Relaxed structures: C2/m Nb2Se(001) on P6/mmm MgB2(10-11)

4 cells of Nb2Se(001) on 7 of MgB2(10-11), with [130] along [1-543]; the film is strained by +2.3% and −4.0% in the plane and +0.8% along its normal. The learned potential PET-MAD placed the film on the substrate, for up to three pairs of terminations. DFT then relaxed up to 6 Å on each side of the interface, with the rest of the substrate held and the rest of the film rigid, and the same atoms of each slab alone.

The interface (84 B, 42 Mg, 64 Nb and 32 Se atoms), relaxed in r2SCAN+rVV10:
222
Lattice="-7.6688 4.3872 0 -6.135 -8.7744 0 0 0 43.2" pbc="T T F"
B -9.201 -5.967 6.932
B -6.134 -5.967 6.932
B -10.735 -1.58 6.932
B -7.667 -1.58 6.932
B -4.6 -1.58 6.932
B -1.532 -1.58 6.932
B -6.134 2.808 6.932
Mg -12.274 -3.567 7.062
Mg -9.207 -3.567 7.062
Mg -6.139 -3.567 7.062
Mg -3.072 -3.567 7.062
Mg -7.673 0.82 7.062
Mg -4.605 0.82 7.062
Mg -1.538 0.82 7.062
B -10.736 -5.517 7.272
B -7.668 -5.517 7.272
B -4.601 -5.517 7.272
B -9.202 -1.13 7.272
B -6.135 -1.13 7.272
B -3.067 -1.13 7.272
B -7.668 3.257 7.272
B -10.736 -4.439 8.845
B -7.668 -4.439 8.845
B -4.601 -4.439 8.845
B -9.202 -0.052 8.845
B -6.135 -0.052 8.845
B -3.067 -0.052 8.845
B -7.668 4.335 8.845
Mg -9.204 -6.415 9.285
Mg -6.137 -6.415 9.285
Mg -10.738 -2.028 9.285
Mg -7.671 -2.028 9.285
Mg -4.603 -2.028 9.285
Mg -1.535 -2.028 9.285
Mg -6.137 2.359 9.285
B -12.27 -3.969 9.527
B -9.203 -3.969 9.527
B -6.135 -3.969 9.527
B -3.068 -3.969 9.527
B -7.669 0.418 9.527
B -4.601 0.418 9.527
B -1.534 0.418 9.527
B -7.668 -7.293 10.957
B -12.27 -2.906 10.957
B -9.202 -2.906 10.957
B -6.135 -2.906 10.957
B -3.067 -2.906 10.957
B -7.668 1.482 10.957
B -4.601 1.482 10.957
Mg -10.738 -4.821 11.323
Mg -7.671 -4.821 11.323
Mg -4.603 -4.821 11.323
Mg -9.204 -0.434 11.323
Mg -6.137 -0.434 11.323
Mg -3.069 -0.434 11.323
Mg -7.671 3.953 11.323
B -9.203 -6.751 11.651
B -6.135 -6.751 11.651
B -10.736 -2.364 11.651
B -7.669 -2.364 11.651
B -4.601 -2.364 11.651
B -9.203 2.023 11.651
B -6.135 2.023 11.651
B -9.203 -5.679 13.06
B -6.135 -5.679 13.06
B -10.736 -1.292 13.06
B -7.669 -1.292 13.06
B -4.601 -1.292 13.06
B -1.534 -1.292 13.06
B -6.135 3.095 13.06
Mg -7.674 -7.609 13.422
Mg -12.278 -3.215 13.416
Mg -9.204 -3.216 13.411
Mg -6.137 -3.215 13.421
Mg -3.071 -3.215 13.425
Mg -7.673 1.169 13.415
Mg -4.601 1.168 13.428
B -10.733 -5.145 13.783
B -7.677 -5.147 13.791
B -4.61 -5.141 13.786
B -9.208 -0.754 13.784
B -3.074 -0.756 13.796
B -6.133 -0.75 13.787
B -7.676 3.633 13.787
B -6.152 -8.465 15.204
B -10.745 -4.059 15.182
B -7.667 -4.084 15.206
B -4.597 -4.068 15.191
B -9.205 0.308 15.206
B -6.136 0.314 15.215
B -3.07 0.308 15.22
Mg -9.193 -6.021 15.518
Mg -6.16 -6.001 15.501
Mg -10.733 -1.612 15.5
Mg -7.663 -1.602 15.471
Mg -1.532 -1.615 15.493
Mg -6.148 2.762 15.489
Mg -4.6 -1.648 15.553
B -12.292 -3.57 15.875
B -9.194 -3.552 15.869
B -6.159 -3.559 15.888
B -3.062 -3.574 15.905
B -7.687 0.817 15.887
B -4.611 0.798 15.909
B -1.535 0.817 15.917
B -7.702 -6.898 17.445
B -12.293 -2.489 17.36
B -6.119 -2.511 17.377
B -9.198 -2.437 17.38
B -7.661 1.897 17.384
B -4.603 1.872 17.409
Mg -4.626 -4.453 17.538
Mg -10.729 -4.363 17.502
B -3.073 -2.559 17.47
Mg -7.71 -4.484 17.747
Mg -9.211 -0.081 17.747
Mg -6.099 -0.068 17.706
Mg -3.085 -0.061 17.676
Mg -7.667 4.302 17.685
B -7.655 -2.15 17.812
B -6.134 -6.504 17.907
B -1.525 -2.143 17.879
B -10.752 -2.021 17.899
B -6.133 2.368 17.893
B -9.241 -6.401 17.971
B -4.597 -2.021 18.12
Nb -10.949 -5.991 19.73
Nb -11.463 -2.633 19.902
Se -5.951 -5.477 20.064
Nb -4.165 -3.497 20.186
Se -13.217 -4.489 20.319
Nb -4.535 -0.584 20.325
Se -6.677 0.982 20.317
Se -6.496 -2.252 20.407
Se -2.19 -1.831 20.541
Se -9.303 -4.096 20.619
Se -9.66 -0.771 20.608
Se -2.742 1.382 20.654
Nb -6.538 -7.225 22.23
Nb -6.941 -3.988 22.321
Nb -7.668 2.619 22.282
Nb -4.296 -5.39 22.431
Nb -7.306 -0.648 22.356
Nb -11.549 -4.29 22.462
Nb -5.041 1.209 22.51
Nb -9.138 -5.75 22.636
Nb -9.539 -2.462 22.64
Nb -4.689 -2.115 22.556
Nb -9.895 0.838 22.633
Nb -2.57 -0.289 22.668
Nb -6.657 -5.586 24.589
Nb -7.061 -2.291 24.603
Nb -0.136 -0.092 24.586
Nb -7.432 1.006 24.607
Nb -4.599 -3.76 24.781
Nb -11.885 -2.663 24.781
Nb -4.983 -0.47 24.781
Nb -5.366 2.821 24.781
Nb -9.241 -4.075 25.012
Nb -2.339 -1.881 25.012
Nb -9.625 -0.784 25.012
Nb -2.723 1.409 25.012
Se -6.513 -7.257 26.615
Se -6.897 -3.966 26.615
Se -7.28 -0.676 26.615
Se -7.664 2.614 26.615
Se -9.755 -5.796 27.007
Se -2.853 -3.603 27.007
Se -10.138 -2.506 27.007
Se -3.236 -0.312 27.007
Nb -4.684 -5.44 27.183
Nb -11.97 -4.343 27.183
Nb -5.068 -2.149 27.183
Nb -5.451 1.141 27.183
Nb -10.692 -5.838 29.466
Nb -3.79 -3.645 29.466
Nb -11.076 -2.548 29.466
Nb -4.174 -0.354 29.466
Se -5.621 -5.482 29.639
Se -12.906 -4.386 29.639
Se -6.004 -2.192 29.639
Se -6.388 1.098 29.639
Se -8.477 -7.312 30.028
Se -8.861 -4.022 30.028
Se -1.959 -1.828 30.028
Se -9.244 -0.732 30.028
Nb -6.131 -7.2 31.635
Nb -6.515 -3.91 31.635
Nb -6.898 -0.62 31.635
Nb -7.282 2.671 31.635
Nb -3.867 -5.319 31.865
Nb -11.152 -4.222 31.865
Nb -4.25 -2.029 31.865
Nb -4.634 1.262 31.865
Nb -8.71 -5.677 32.049
Nb -9.093 -2.386 32.049
Nb -2.191 -0.193 32.049
Nb -9.477 0.904 32.049
Nb -6.299 -5.542 34.001
Nb -13.585 -4.445 34.001
Nb -6.683 -2.251 34.001
Nb -7.066 1.039 34.001
Nb -11.064 -5.886 34.136
Nb -4.162 -3.692 34.136
Nb -11.447 -2.595 34.136
Nb -4.545 -0.402 34.136
Nb -8.425 -7.332 34.408
Nb -8.809 -4.041 34.408
Nb -1.907 -1.848 34.408
Nb -9.192 -0.751 34.408
Se -6.214 -7.229 36.106
Se -6.597 -3.939 36.106
Se -6.981 -0.648 36.106
Se -7.364 2.642 36.106
Nb -4.353 -5.39 36.215
Nb -11.638 -4.293 36.215
Nb -4.736 -2.099 36.215
Nb -5.12 1.191 36.215
Se -9.439 -5.737 36.435
Se -2.537 -3.543 36.435
Se -9.823 -2.446 36.435
Se -2.921 -0.253 36.435

The strained slab of C2/m Nb2Se(001) alone (64 Nb and 32 Se atoms), relaxed in r2SCAN+rVV10:
96
Lattice="-7.6688 4.3872 0 -6.135 -8.7744 0 0 0 30.24" pbc="T T F"
Se -6.104 -5.559 6.977
Se -13.389 -4.462 6.977
Se -6.488 -2.269 6.977
Se -6.871 1.021 6.977
Nb -4.308 -3.716 7.202
Nb -11.594 -2.619 7.202
Nb -4.692 -0.425 7.202
Nb -5.075 2.865 7.202
Se -9.338 -4.074 7.364
Se -2.436 -1.881 7.364
Se -9.721 -0.784 7.364
Se -2.819 1.41 7.364
Nb -6.719 -7.254 9.037
Nb -7.102 -3.964 9.037
Nb -7.485 -0.673 9.037
Nb -7.869 2.617 9.037
Nb -4.426 -5.388 9.278
Nb -11.711 -4.291 9.278
Nb -4.809 -2.097 9.278
Nb -5.193 1.193 9.278
Nb -9.224 -5.762 9.438
Nb -9.607 -2.472 9.438
Nb -2.705 -0.278 9.438
Nb -9.991 0.819 9.438
Nb -6.762 -5.572 11.385
Nb -7.145 -2.282 11.385
Nb -0.243 -0.088 11.385
Nb -7.529 1.008 11.385
Nb -4.698 -3.748 11.577
Nb -11.984 -2.651 11.577
Nb -5.082 -0.457 11.577
Nb -5.465 2.833 11.577
Nb -9.34 -4.063 11.809
Nb -2.438 -1.869 11.809
Nb -9.724 -0.772 11.809
Nb -2.822 1.421 11.809
Se -6.612 -7.245 13.411
Se -6.996 -3.954 13.411
Se -7.379 -0.664 13.411
Se -7.763 2.627 13.411
Se -9.854 -5.784 13.803
Se -2.952 -3.591 13.803
Se -10.237 -2.494 13.803
Se -3.335 -0.3 13.803
Nb -4.783 -5.428 13.979
Nb -12.069 -4.331 13.979
Nb -5.167 -2.137 13.979
Nb -5.55 1.153 13.979
Nb -10.791 -5.826 16.262
Nb -3.889 -3.632 16.262
Nb -11.175 -2.536 16.262
Nb -4.273 -0.342 16.262
Se -5.72 -5.47 16.435
Se -13.005 -4.373 16.435
Se -6.103 -2.18 16.435
Se -6.487 1.111 16.435
Se -8.576 -7.3 16.824
Se -8.96 -4.01 16.824
Se -2.058 -1.816 16.824
Se -9.343 -0.719 16.824
Nb -6.231 -7.188 18.431
Nb -6.614 -3.898 18.431
Nb -6.997 -0.608 18.431
Nb -7.381 2.683 18.431
Nb -3.966 -5.307 18.661
Nb -11.251 -4.21 18.661
Nb -4.349 -2.017 18.661
Nb -4.733 1.274 18.661
Nb -8.809 -5.665 18.845
Nb -9.192 -2.374 18.845
Nb -2.29 -0.181 18.845
Nb -9.576 0.916 18.845
Nb -6.399 -5.53 20.797
Nb -13.684 -4.433 20.797
Nb -6.782 -2.239 20.797
Nb -7.165 1.051 20.797
Nb -11.163 -5.874 20.932
Nb -4.261 -3.68 20.932
Nb -11.546 -2.583 20.932
Nb -4.644 -0.39 20.932
Nb -8.524 -7.319 21.205
Nb -8.908 -4.029 21.205
Nb -2.006 -1.836 21.205
Nb -9.291 -0.739 21.205
Se -6.313 -7.217 22.902
Se -6.696 -3.927 22.902
Se -7.08 -0.636 22.902
Se -7.463 2.654 22.902
Nb -4.452 -5.378 23.011
Nb -11.737 -4.281 23.011
Nb -4.835 -2.087 23.011
Nb -5.219 1.203 23.011
Se -9.538 -5.725 23.231
Se -2.636 -3.531 23.231
Se -9.922 -2.434 23.231
Se -3.02 -0.241 23.231
